Relaxed structures from a DFT study of these cases, among others:
- tricarbonyl(trimethylenemethane)ruthenium adsorbed on a full inhibitor layer of ethanol (bound by EtOH → C2H5O* + ½ H2; 5.7 per nm²) on bare Ru(0001)
- the reaction Ru(tmm)(CO)3 → C7H5O3Ru* + H* (by C-H scission; Ru(tmm)(CO)3 = tricarbonyl(trimethylenemethane)ruthenium) at a full inhibitor layer of ethanol (bound by EtOH → C2H5O* + ½ H2; 5.7 per nm²) on bare Ru(0001)
- the reaction Ru(tmm)(CO)3 → Ru(tmm)(CO)2* + CO* (Ru(tmm)(CO)3 = tricarbonyl(trimethylenemethane)ruthenium) at a full inhibitor layer of ethanol (bound by EtOH → C2H5O* + ½ H2; 5.7 per nm²) on bare Ru(0001)
- the reaction [C2H5O]* + Ru(tmm)(CO)3 → [C2H5O]Ru(tmm)(CO)2* + CO (Ru(tmm)(CO)3 = tricarbonyl(trimethylenemethane)ruthenium) at a full inhibitor layer of ethanol (bound by EtOH → C2H5O* + ½ H2; 5.7 per nm²) on bare Ru(0001)
- tricarbonyl(trimethylenemethane)ruthenium adsorbed on a full inhibitor layer of ethanol (bound by EtOH → C2H5O* + ½ H2; 5.7 per nm²), less one molecule per cell, on bare Ru(0001)
- the reaction [C2H5O]* + Ru(tmm)(CO)3 → [C2H5O]Ru(tmm)(CO)2* + CO (Ru(tmm)(CO)3 = tricarbonyl(trimethylenemethane)ruthenium) at a full inhibitor layer of ethanol (bound by EtOH → C2H5O* + ½ H2; 5.7 per nm²), less one molecule per cell, on bare Ru(0001)
- the reaction Ru(tmm)(CO)3 → Ru(tmm)(CO)2* + CO* (Ru(tmm)(CO)3 = tricarbonyl(trimethylenemethane)ruthenium) at a full inhibitor layer of ethanol (bound by EtOH → C2H5O* + ½ H2; 5.7 per nm²), less one molecule per cell, on bare Ru(0001)
- the reaction Ru(tmm)(CO)3 → Ru(tmm)(CO)3* (between the inhibitors; Ru(tmm)(CO)3 = tricarbonyl(trimethylenemethane)ruthenium) at a full inhibitor layer of ethanol (bound by EtOH → C2H5O* + ½ H2; 5.7 per nm²), less one molecule per cell, on bare Ru(0001)

They can include metastable forms and reference structures, such as a clean host or a free molecule. Learned potentials proposed many of the starting structures, and made any amorphous part.

A slab (C25H51O12Ru101), relaxed in r2SCAN+rVV10 with the first 50 atoms held:
189
Lattice="13.485 0 0 -6.7425 11.6784 0 0 0 30" pbc="T T F"
Ru 0 1.557 6
Ru 2.697 1.557 6
Ru 5.394 1.557 6
Ru 8.091 1.557 6
Ru 10.788 1.557 6
Ru -1.349 3.893 6
Ru 1.348 3.893 6
Ru 4.045 3.893 6
Ru 6.742 3.893 6
Ru 9.439 3.893 6
Ru -2.697 6.229 6
Ru 0 6.229 6
Ru 2.697 6.229 6
Ru 5.394 6.229 6
Ru 8.091 6.229 6
Ru -4.046 8.564 6
Ru -1.349 8.564 6
Ru 1.348 8.564 6
Ru 4.045 8.564 6
Ru 6.742 8.564 6
Ru -5.394 10.9 6
Ru -2.697 10.9 6
Ru 0 10.9 6
Ru 2.697 10.9 6
Ru 5.394 10.9 6
Ru 1.348 0.779 8.126
Ru 4.045 0.779 8.126
Ru 6.742 0.779 8.126
Ru 9.439 0.779 8.126
Ru 12.136 0.779 8.126
Ru 0 3.114 8.126
Ru 2.697 3.114 8.126
Ru 5.394 3.114 8.126
Ru 8.091 3.114 8.126
Ru 10.788 3.114 8.126
Ru -1.349 5.45 8.126
Ru 1.348 5.45 8.126
Ru 4.045 5.45 8.126
Ru 6.742 5.45 8.126
Ru 9.439 5.45 8.126
Ru -2.697 7.786 8.126
Ru 0 7.786 8.126
Ru 2.697 7.786 8.126
Ru 5.394 7.786 8.126
Ru 8.091 7.786 8.126
Ru -4.046 10.121 8.126
Ru -1.349 10.121 8.126
Ru 1.348 10.121 8.126
Ru 4.045 10.121 8.126
Ru 6.742 10.121 8.126
Ru 0.017 1.548 10.248
Ru 2.68 1.547 10.246
Ru -1.35 3.907 10.248
Ru 4.054 3.903 10.243
Ru 0.005 6.226 10.223
Ru 8.105 6.239 10.245
Ru -4.052 8.55 10.24
Ru -1.334 8.566 10.246
Ru 6.744 8.56 10.22
Ru -0.009 10.898 10.247
Ru 2.711 10.892 10.242
Ru 5.4 1.555 10.253
Ru 8.09 1.57 10.258
Ru 10.777 1.55 10.251
Ru 1.354 3.898 10.278
Ru 6.742 3.877 10.254
Ru 9.44 3.888 10.251
Ru -2.691 6.216 10.273
Ru 2.701 6.217 10.272
Ru 5.388 6.221 10.274
Ru 1.344 8.564 10.267
Ru 4.049 8.57 10.266
Ru -5.398 10.916 10.283
Ru -2.691 10.907 10.251
Ru 5.389 10.895 10.282
Ru 4.048 0.822 12.299
Ru 6.777 0.754 12.306
Ru 9.397 0.764 12.305
Ru 12.123 0.814 12.293
Ru -0.032 3.095 12.287
Ru 2.748 3.115 12.295
Ru 5.354 3.098 12.312
Ru 10.836 3.089 12.302
Ru 8.106 3.161 12.324
Ru 6.76 5.417 12.293
Ru 9.421 5.424 12.301
Ru -1.324 5.474 12.315
Ru 1.345 5.457 12.326
Ru 4.039 5.469 12.303
Ru -2.724 7.816 12.284
Ru 0.013 7.756 12.305
Ru 2.728 7.767 12.304
Ru 5.408 7.767 12.303
Ru 8.051 7.795 12.3
Ru -4.001 10.106 12.283
Ru -1.383 10.082 12.316
Ru 1.311 10.149 12.283
Ru 6.738 10.077 12.295
Ru 1.343 0.761 12.385
Ru 4.013 10.107 12.376
O -1.341 2.379 13.846
O 6.718 8.496 13.845
O 4.023 2.371 13.872
O 8.237 4.644 13.916
O 0.011 6.273 13.855
O -2.693 9.296 13.855
O 1.327 11.671 13.856
O 1.378 0.847 14.369
H 3.191 7.987 14.416
O 3.905 9.946 14.388
H 1.972 9.257 14.681
C 3.027 9.009 14.901
H -5.26 10.546 14.92
H 6.6 11.221 14.889
H 4.098 4.728 15.074
H -3.168 5.958 15.066
C -5.837 11.46 15.146
H 6.642 6.226 15.181
H 6.343 1.381 15.302
C -1.349 2.489 15.264
C 3.865 2.604 15.274
C 8.687 4.572 15.265
C 0.097 6.389 15.278
H 5.032 6.922 15.3
C 6.616 8.375 15.265
C -2.682 9.282 15.274
C 1.213 11.651 15.274
H 9.356 3.709 15.358
H 5.594 3.87 15.442
H 2.081 5.602 15.407
H -3.196 11.355 15.377
H 10.154 1.706 15.451
H 7.934 2.106 15.497
H 2.793 2.596 15.489
H -1.611 3.524 15.52
H 8.795 6.711 15.548
H 0.397 7.417 15.512
H 0.608 10.779 15.548
H -1.464 11.029 15.492
H 11.411 0.481 15.585
H -0.329 2.292 15.605
H 0.814 4.379 15.564
C 6.062 7.025 15.647
H -1.894 8.59 15.6
H -3.646 8.885 15.613
H 5.966 9.184 15.61
C 4.523 3.906 15.658
C 9.42 5.828 15.681
H -0.907 6.224 15.688
H 7.615 8.528 15.688
H 2.216 11.507 15.684
C 7.322 1.247 15.769
H 4.32 1.765 15.812
C 1.094 5.4 15.83
C -2.451 10.677 15.797
C 11.151 1.508 15.852
H 7.816 4.398 15.91
C 3.18 8.833 16.406
C 1.012 0.083 16.634
H 4.377 4.119 16.721
H 9.707 5.756 16.733
H 6.087 6.894 16.733
H 4.201 8.564 16.675
H 2.508 8.049 16.765
H 2.032 0.369 16.897
H 0.344 0.893 16.93
H 7.202 1.226 16.856
H 11.116 1.6 16.941
H 1.155 5.479 16.919
H 2.923 9.764 16.915
H -2.516 10.706 16.889
H -5.999 10.872 17.213
O 0.05 9.237 17.596
O -1.47 4.79 18.057
O -4.498 8.364 18.129
C -0.665 8.577 18.198
C -1.602 5.843 18.485
C -3.476 8.046 18.533
Ru -1.81 7.547 19.332
H 0.532 7.884 20.929
C -0.308 7.201 20.958
C -1.876 9.034 21.008
H -1.072 9.758 20.981
H -0.067 6.157 21.115
H -2.866 9.427 21.205
C -2.663 6.766 21.252
H -2.476 5.712 21.417
C -1.579 7.689 21.393
H -3.67 7.108 21.454

A slab (C25H51O12Ru101), relaxed in r2SCAN+rVV10 with the first 50 atoms held:
189
Lattice="13.485 0 0 -6.7425 11.6784 0 0 0 30" pbc="T T F"
Ru 0 1.557 6
Ru 2.697 1.557 6
Ru 5.394 1.557 6
Ru 8.091 1.557 6
Ru 10.788 1.557 6
Ru -1.349 3.893 6
Ru 1.348 3.893 6
Ru 4.045 3.893 6
Ru 6.742 3.893 6
Ru 9.439 3.893 6
Ru -2.697 6.229 6
Ru 0 6.229 6
Ru 2.697 6.229 6
Ru 5.394 6.229 6
Ru 8.091 6.229 6
Ru -4.046 8.564 6
Ru -1.349 8.564 6
Ru 1.348 8.564 6
Ru 4.045 8.564 6
Ru 6.742 8.564 6
Ru -5.394 10.9 6
Ru -2.697 10.9 6
Ru 0 10.9 6
Ru 2.697 10.9 6
Ru 5.394 10.9 6
Ru 1.348 0.779 8.126
Ru 4.045 0.779 8.126
Ru 6.742 0.779 8.126
Ru 9.439 0.779 8.126
Ru 12.136 0.779 8.126
Ru 0 3.114 8.126
Ru 2.697 3.114 8.126
Ru 5.394 3.114 8.126
Ru 8.091 3.114 8.126
Ru 10.788 3.114 8.126
Ru -1.349 5.45 8.126
Ru 1.348 5.45 8.126
Ru 4.045 5.45 8.126
Ru 6.742 5.45 8.126
Ru 9.439 5.45 8.126
Ru -2.697 7.786 8.126
Ru 0 7.786 8.126
Ru 2.697 7.786 8.126
Ru 5.394 7.786 8.126
Ru 8.091 7.786 8.126
Ru -4.046 10.121 8.126
Ru -1.349 10.121 8.126
Ru 1.348 10.121 8.126
Ru 4.045 10.121 8.126
Ru 6.742 10.121 8.126
Ru 0.017 1.548 10.247
Ru 2.68 1.547 10.245
Ru -1.351 3.906 10.247
Ru 4.054 3.903 10.243
Ru 0.005 6.226 10.222
Ru 8.105 6.239 10.245
Ru -4.052 8.55 10.24
Ru -1.334 8.566 10.246
Ru 6.744 8.56 10.22
Ru -0.009 10.898 10.247
Ru 2.71 10.891 10.242
Ru 10.777 1.55 10.251
Ru 5.401 1.555 10.254
Ru 8.09 1.571 10.259
Ru 1.355 3.898 10.277
Ru 6.743 3.877 10.254
Ru 9.44 3.888 10.251
Ru -2.692 6.216 10.273
Ru 2.701 6.217 10.272
Ru 5.387 6.221 10.275
Ru 1.345 8.564 10.267
Ru 4.05 8.57 10.266
Ru -5.398 10.915 10.282
Ru -2.691 10.908 10.251
Ru 5.389 10.895 10.283
Ru 4.048 0.822 12.299
Ru 6.777 0.753 12.308
Ru 9.396 0.763 12.306
Ru 12.124 0.814 12.294
Ru -0.033 3.094 12.285
Ru 2.749 3.115 12.295
Ru 5.355 3.097 12.313
Ru 10.836 3.089 12.302
Ru 8.106 3.161 12.326
Ru 6.76 5.418 12.294
Ru 9.42 5.424 12.301
Ru -1.326 5.472 12.313
Ru 1.345 5.456 12.325
Ru 4.039 5.469 12.305
Ru -2.725 7.815 12.284
Ru 0.012 7.755 12.303
Ru 2.729 7.768 12.304
Ru 5.409 7.768 12.304
Ru 8.052 7.796 12.3
Ru -3.999 10.105 12.282
Ru -1.382 10.083 12.316
Ru 1.311 10.146 12.285
Ru 6.739 10.077 12.296
Ru 1.343 0.761 12.384
Ru 4.013 10.109 12.376
O -1.336 2.387 13.846
O 0.002 6.27 13.85
O 6.719 8.497 13.846
O 4.024 2.372 13.873
O 8.24 4.649 13.919
O -2.696 9.3 13.854
O 1.326 11.668 13.861
O 1.377 0.852 14.367
H 3.222 8 14.433
O 3.906 9.966 14.39
H 1.984 9.25 14.693
C 3.044 9.019 14.912
H -5.281 10.553 14.928
H 6.585 11.242 14.891
H -3.165 5.976 15.044
H 4.036 4.737 15.065
C -5.851 11.472 15.149
H 6.638 6.232 15.195
H 6.352 1.39 15.297
C -1.328 2.524 15.263
C 3.866 2.608 15.274
C 8.698 4.587 15.267
C 0.062 6.406 15.271
H 5.029 6.932 15.307
C 6.619 8.381 15.267
C -2.719 9.314 15.273
H -3.204 11.398 15.308
C 1.225 11.663 15.279
H 9.368 3.724 15.359
H 5.56 3.922 15.427
H 2.107 5.795 15.439
H 10.175 1.749 15.493
H 7.943 2.119 15.478
H 2.795 2.571 15.493
H -1.586 3.565 15.501
H 8.805 6.727 15.549
H 0.273 7.459 15.49
H -1.482 11.052 15.491
H 11.434 0.524 15.63
H -0.304 2.334 15.596
C 4.489 3.929 15.649
H 0.946 4.467 15.575
H -1.953 8.618 15.638
H -3.697 8.94 15.596
H 5.974 9.195 15.61
H 0.625 10.79 15.57
C 9.433 5.844 15.672
H -0.926 6.163 15.677
C 6.059 7.034 15.655
H 7.619 8.529 15.689
H 2.232 11.529 15.682
C 7.332 1.263 15.763
H 4.346 1.786 15.815
C 1.134 5.509 15.844
C -2.484 10.719 15.77
C 11.178 1.557 15.882
H 7.83 4.414 15.917
C 3.204 8.856 16.418
C 1 0.102 16.635
H 4.344 4.142 16.713
H 9.738 5.774 16.72
H 6.082 6.91 16.742
H 4.239 8.661 16.691
H 2.593 8.022 16.774
H 2.021 0.385 16.896
H 0.336 0.917 16.928
H 7.217 1.256 16.851
H 1.164 5.589 16.935
H 2.881 9.766 16.931
H -2.595 10.777 16.857
H 11.159 1.669 16.97
H -6.014 10.897 17.22
H -0.705 9.558 17.544
H 0.44 8.122 17.588
O -1.407 4.87 18.125
O -4.322 8.5 18.102
C -0.254 8.759 18.12
C -1.534 5.907 18.595
C -3.338 8.153 18.572
Ru -1.702 7.627 19.415
C -0.081 8.93 19.527
H 1.093 7.117 19.725
H -1.601 10.471 19.656
C 0.386 7.771 20.222
C -1.124 9.654 20.183
C -2.515 6.999 21.027
H 0.435 7.792 21.303
H -1.113 9.725 21.264
O -2.97 6.648 22.016

A slab (C25H51O12Ru101), relaxed in r2SCAN+rVV10 with the first 50 atoms held:
189
Lattice="13.485 0 0 -6.7425 11.6784 0 0 0 30" pbc="T T F"
Ru 0 1.557 6
Ru 2.697 1.557 6
Ru 5.394 1.557 6
Ru 8.091 1.557 6
Ru 10.788 1.557 6
Ru -1.349 3.893 6
Ru 1.348 3.893 6
Ru 4.045 3.893 6
Ru 6.742 3.893 6
Ru 9.439 3.893 6
Ru -2.697 6.229 6
Ru 0 6.229 6
Ru 2.697 6.229 6
Ru 5.394 6.229 6
Ru 8.091 6.229 6
Ru -4.046 8.564 6
Ru -1.349 8.564 6
Ru 1.348 8.564 6
Ru 4.045 8.564 6
Ru 6.742 8.564 6
Ru -5.394 10.9 6
Ru -2.697 10.9 6
Ru 0 10.9 6
Ru 2.697 10.9 6
Ru 5.394 10.9 6
Ru 1.348 0.779 8.126
Ru 4.045 0.779 8.126
Ru 6.742 0.779 8.126
Ru 9.439 0.779 8.126
Ru 12.136 0.779 8.126
Ru 0 3.114 8.126
Ru 2.697 3.114 8.126
Ru 5.394 3.114 8.126
Ru 8.091 3.114 8.126
Ru 10.788 3.114 8.126
Ru -1.349 5.45 8.126
Ru 1.348 5.45 8.126
Ru 4.045 5.45 8.126
Ru 6.742 5.45 8.126
Ru 9.439 5.45 8.126
Ru -2.697 7.786 8.126
Ru 0 7.786 8.126
Ru 2.697 7.786 8.126
Ru 5.394 7.786 8.126
Ru 8.091 7.786 8.126
Ru -4.046 10.121 8.126
Ru -1.349 10.121 8.126
Ru 1.348 10.121 8.126
Ru 4.045 10.121 8.126
Ru 6.742 10.121 8.126
Ru 0.016 1.545 10.24
Ru 10.791 1.548 10.233
Ru -1.348 3.903 10.234
Ru 4.028 3.9 10.233
Ru 6.751 3.894 10.213
Ru 4.05 8.546 10.236
Ru -4.042 8.563 10.236
Ru 1.343 8.565 10.247
Ru 6.748 8.567 10.237
Ru -2.706 10.896 10.249
Ru 2.679 1.569 10.256
Ru 5.415 1.56 10.254
Ru 8.069 1.564 10.264
Ru 1.347 3.888 10.251
Ru 9.444 3.912 10.254
Ru -2.694 6.232 10.254
Ru 0.001 6.233 10.26
Ru 2.688 6.234 10.257
Ru 5.411 6.218 10.268
Ru 8.088 6.211 10.262
Ru -1.342 8.56 10.257
Ru -5.388 10.917 10.262
Ru 0.007 10.924 10.282
Ru 2.684 10.894 10.256
Ru 5.398 10.903 10.26
Ru 3.998 0.778 12.277
Ru 9.489 0.772 12.29
Ru 12.141 0.816 12.287
Ru -0.054 3.087 12.275
Ru 5.359 3.126 12.289
Ru 10.836 3.097 12.264
Ru 2.66 3.177 12.328
Ru 8.132 3.177 12.329
Ru -1.346 5.461 12.271
Ru 1.345 5.451 12.291
Ru 4.083 5.482 12.299
Ru -2.708 7.843 12.31
Ru 5.438 7.833 12.297
Ru 8.084 7.77 12.258
Ru 2.7 7.859 12.28
Ru -4.004 10.046 12.312
Ru -1.346 10.133 12.273
Ru 4.02 10.095 12.272
Ru 6.728 10.07 12.281
Ru 1.366 0.722 12.378
Ru 6.677 5.413 12.412
Ru 9.473 5.444 12.359
Ru -0.018 7.744 12.353
Ru 1.365 10.085 12.367
Ru 6.744 0.864 12.603
O -0.03 10.815 13.805
C 5.242 1.779 13.882
C 8.339 1.797 13.86
O -1.301 2.286 13.879
O -3.248 8.987 14.038
O 6.32 8.988 14.012
O 2.784 9.141 13.952
H 1.754 5.391 14.228
H 4.343 5.656 14.233
O 1.261 0.658 14.314
O 4.259 1.162 14.338
O 2.5 3.416 14.305
O 9.644 5.511 14.329
C 5.484 5.695 14.257
O 0.098 7.784 14.317
O 9.264 1.106 14.366
H 5.717 6.714 14.583
Ru 6.758 2.825 14.678
H 0.597 4.083 14.679
H -1.995 4.682 14.654
C 1.65 4.379 14.789
H -4.207 7.333 14.834
H 8.331 8.833 14.83
H 10.123 3.593 14.901
H 4.755 9.95 14.95
H -3.852 11.22 14.928
C 10.456 4.631 15.047
H -1.728 7.125 15.015
C -4.162 8.414 15.002
H -0.424 5.942 15.071
C 5.818 9.764 15.107
H 6.303 10.743 15.076
C -0.652 7.012 15.211
H 2.167 7.663 15.226
H 3.911 7.953 15.173
C 2.933 8.443 15.206
C 0.204 10.641 15.218
H 0.045 1.897 15.341
C -0.979 2.264 15.281
C 5.893 4.753 15.328
H 7.964 5.391 15.347
H 0.503 9.6 15.301
C -4.793 11.62 15.311
H 4.112 3.512 15.425
H 1.043 11.286 15.478
H 11.443 0.432 15.638
H -0.997 3.296 15.642
H -5.399 10.761 15.618
H -1.85 10.291 15.658
C 5.089 3.701 15.849
C 7.218 4.758 15.812
C -1.027 10.89 16.046
H 5.412 0.254 16.059
C 11.582 1.403 16.11
H 2.77 1.705 16.213
C 1.935 4.716 16.248
H 10.599 1.848 16.252
C 7.289 2.031 16.282
H 3.244 10.316 16.273
H 2.873 5.262 16.364
C -3.725 8.656 16.432
C 6.077 9.086 16.436
C 2.827 9.322 16.444
C 2.212 0.823 16.52
C 10.464 4.964 16.533
H 5.618 8.095 16.481
C -0.331 7.408 16.646
H -2.709 8.303 16.595
H 7.144 8.973 16.619
H 1.126 5.309 16.669
H -2.901 6.036 16.681
H -3.771 9.707 16.717
H 2.01 3.782 16.809
H 7.384 4.471 16.844
H 0.742 7.35 16.834
H 1.802 9.446 16.781
H 5.227 3.425 16.89
H -0.65 8.428 16.853
H 1.279 1.133 16.997
H -2.197 4.451 17.036
H 9.539 4.653 17.014
H 12.041 1.251 17.092
H -4.38 8.09 17.1
H -0.821 10.584 17.076
H 5.661 9.694 17.243
H 2.8 0.272 17.261
O 7.634 1.575 17.282
H 3.384 8.854 17.257
H -0.834 6.743 17.351

A slab (C25H51O12Ru101), relaxed in r2SCAN+rVV10 with the first 50 atoms held:
189
Lattice="13.485 0 0 -6.7425 11.6784 0 0 0 30" pbc="T T F"
Ru 0 1.557 6
Ru 2.697 1.557 6
Ru 5.394 1.557 6
Ru 8.091 1.557 6
Ru 10.788 1.557 6
Ru -1.349 3.893 6
Ru 1.348 3.893 6
Ru 4.045 3.893 6
Ru 6.742 3.893 6
Ru 9.439 3.893 6
Ru -2.697 6.229 6
Ru 0 6.229 6
Ru 2.697 6.229 6
Ru 5.394 6.229 6
Ru 8.091 6.229 6
Ru -4.046 8.564 6
Ru -1.349 8.564 6
Ru 1.348 8.564 6
Ru 4.045 8.564 6
Ru 6.742 8.564 6
Ru -5.394 10.9 6
Ru -2.697 10.9 6
Ru 0 10.9 6
Ru 2.697 10.9 6
Ru 5.394 10.9 6
Ru 1.348 0.779 8.126
Ru 4.045 0.779 8.126
Ru 6.742 0.779 8.126
Ru 9.439 0.779 8.126
Ru 12.136 0.779 8.126
Ru 0 3.114 8.126
Ru 2.697 3.114 8.126
Ru 5.394 3.114 8.126
Ru 8.091 3.114 8.126
Ru 10.788 3.114 8.126
Ru -1.349 5.45 8.126
Ru 1.348 5.45 8.126
Ru 4.045 5.45 8.126
Ru 6.742 5.45 8.126
Ru 9.439 5.45 8.126
Ru -2.697 7.786 8.126
Ru 0 7.786 8.126
Ru 2.697 7.786 8.126
Ru 5.394 7.786 8.126
Ru 8.091 7.786 8.126
Ru -4.046 10.121 8.126
Ru -1.349 10.121 8.126
Ru 1.348 10.121 8.126
Ru 4.045 10.121 8.126
Ru 6.742 10.121 8.126
Ru 0.017 1.543 10.241
Ru 5.408 1.547 10.237
Ru 8.079 1.577 10.248
Ru 10.791 1.55 10.244
Ru -1.354 3.905 10.235
Ru 4.019 3.898 10.239
Ru 6.752 3.911 10.194
Ru 8.104 6.225 10.225
Ru 4.048 8.548 10.233
Ru -4.036 8.568 10.233
Ru 6.742 8.574 10.247
Ru 0.006 10.902 10.231
Ru 2.687 1.569 10.263
Ru 1.353 3.886 10.266
Ru 9.426 3.892 10.28
Ru -2.695 6.22 10.254
Ru -0.002 6.231 10.259
Ru 2.704 6.221 10.284
Ru 5.38 6.221 10.275
Ru -1.343 8.557 10.259
Ru 1.34 8.568 10.264
Ru -5.387 10.912 10.265
Ru -2.715 10.9 10.258
Ru 2.679 10.891 10.269
Ru 5.401 10.9 10.262
Ru 8.086 7.756 12.242
Ru 4.045 0.794 12.301
Ru 9.523 0.751 12.304
Ru 12.143 0.81 12.292
Ru -0.058 3.084 12.27
Ru 5.368 3.091 12.27
Ru 10.835 3.095 12.279
Ru 6.77 5.435 12.278
Ru -1.352 5.46 12.275
Ru 1.331 5.454 12.297
Ru -2.722 7.826 12.316
Ru 2.699 7.832 12.283
Ru 5.454 7.807 12.316
Ru -4.004 10.047 12.327
Ru -1.335 10.14 12.258
Ru 4.022 10.098 12.275
Ru 6.729 10.072 12.29
Ru 1.371 0.735 12.369
Ru 6.732 0.745 12.374
Ru 2.652 3.182 12.361
Ru 8.058 3.187 12.399
Ru 9.449 5.421 12.366
Ru 4.137 5.492 12.435
Ru -0.03 7.744 12.36
Ru 1.372 10.07 12.447
C 8.167 1.6 13.568
O -0.132 10.881 13.823
O 12.132 2.279 13.88
O 2.763 9.288 13.929
O -3.321 8.919 14.045
C 5.014 2.474 14.13
O 6.338 9.088 14.057
O 1.258 0.719 14.305
H 1.485 5.342 14.298
O 9.418 5.393 14.336
O 0.061 7.818 14.325
O 2.449 3.472 14.35
H 0.441 3.894 14.44
H 4.513 7.34 14.416
O 8.851 1.137 14.488
O 4.398 1.523 14.533
Ru 6.098 4.102 14.515
C 4.263 6.28 14.53
H -2.17 4.695 14.709
C 1.426 4.279 14.759
H 3.214 6.18 14.807
H 9.29 7.22 14.845
H 8.257 8.659 14.813
H -3.757 11.398 14.84
H 4.758 10.084 14.929
H 10.01 3.536 14.973
H -0.598 5.985 14.995
H 6.88 6.869 14.96
H -1.792 7.276 15.038
C -4.212 8.302 15.002
C 10.279 4.596 15.09
C 5.819 9.904 15.112
H 6.308 10.882 15.058
C -0.727 7.062 15.199
C -4.754 11.623 15.225
C -1.089 2.25 15.293
C 2.657 8.974 15.338
C -0.055 10.809 15.265
H -0.071 1.874 15.395
H 1.722 8.425 15.43
H -2.047 10.074 15.431
H -5.257 10.66 15.363
C 5.158 5.694 15.539
H 0.46 9.876 15.463
H 11.304 0.432 15.563
C 6.535 6.042 15.567
H 3.464 8.279 15.566
H 0.556 11.649 15.589
H -1.117 3.281 15.656
C 7.235 3.283 15.704
H 2.551 11.098 15.767
C -1.394 10.78 15.942
H 4.876 0.076 15.978
C 11.424 1.391 16.061
H 3.846 4.058 16.109
H 10.438 1.841 16.156
C 4.824 4.493 16.234
C 1.384 4.476 16.272
C 2.729 10.162 16.288
H 2.595 1.632 16.394
H 7.126 5.825 16.448
C -3.831 8.581 16.445
O 7.865 2.783 16.533
C 6.044 9.285 16.476
C 2.096 0.676 16.55
H 0.411 4.854 16.581
C 10.237 4.99 16.555
H 2.15 5.165 16.629
C -0.341 7.359 16.641
H 5.474 8.363 16.607
H 7.097 9.056 16.633
H 1.54 3.505 16.744
H -2.937 6.025 16.686
H -2.807 8.276 16.657
H -3.935 9.629 16.72
H 0.714 7.142 16.817
H 3.694 10.227 16.782
H -0.518 8.409 16.877
H 1.108 0.85 16.985
H 9.228 4.88 16.953
H -1.251 10.436 16.971
H 11.826 1.213 17.064
H 10.899 4.347 17.143
H -4.488 7.989 17.089
H 1.968 10.063 17.066
H 5.339 4.272 17.163
H 2.68 0.091 17.265
H -0.927 6.751 17.332
H 5.745 9.993 17.253
